Relaxed crystal structures

PaSiTe (Pmma), relaxed in r2SCAN:
{"group": "Pmma", "cell": {"a": 5.833, "b": 5.895, "c": 8.723}, "sites": [["Pa", "2e", 0.25, 0, 0.2189], ["Pa", "2f", 0.25, 0.5, 0.7438], ["Si", "4g", 0, 0.2947, 0], ["Te", "2e", 0.25, 0, 0.6325], ["Te", "2f", 0.25, 0.5, 0.365]]}

ThSiTe (Pmma), no spin, relaxed in r2SCAN:
{"group": "Pmma", "cell": {"a": 5.908, "b": 6.037, "c": 9.203}, "sites": [["Th", "2e", 0.25, 0, 0.2254], ["Th", "2f", 0.25, 0.5, 0.7407], ["Si", "4g", 0, 0.3017, 0], ["Te", "2e", 0.25, 0, 0.6268], ["Te", "2f", 0.25, 0.5, 0.3719]]}
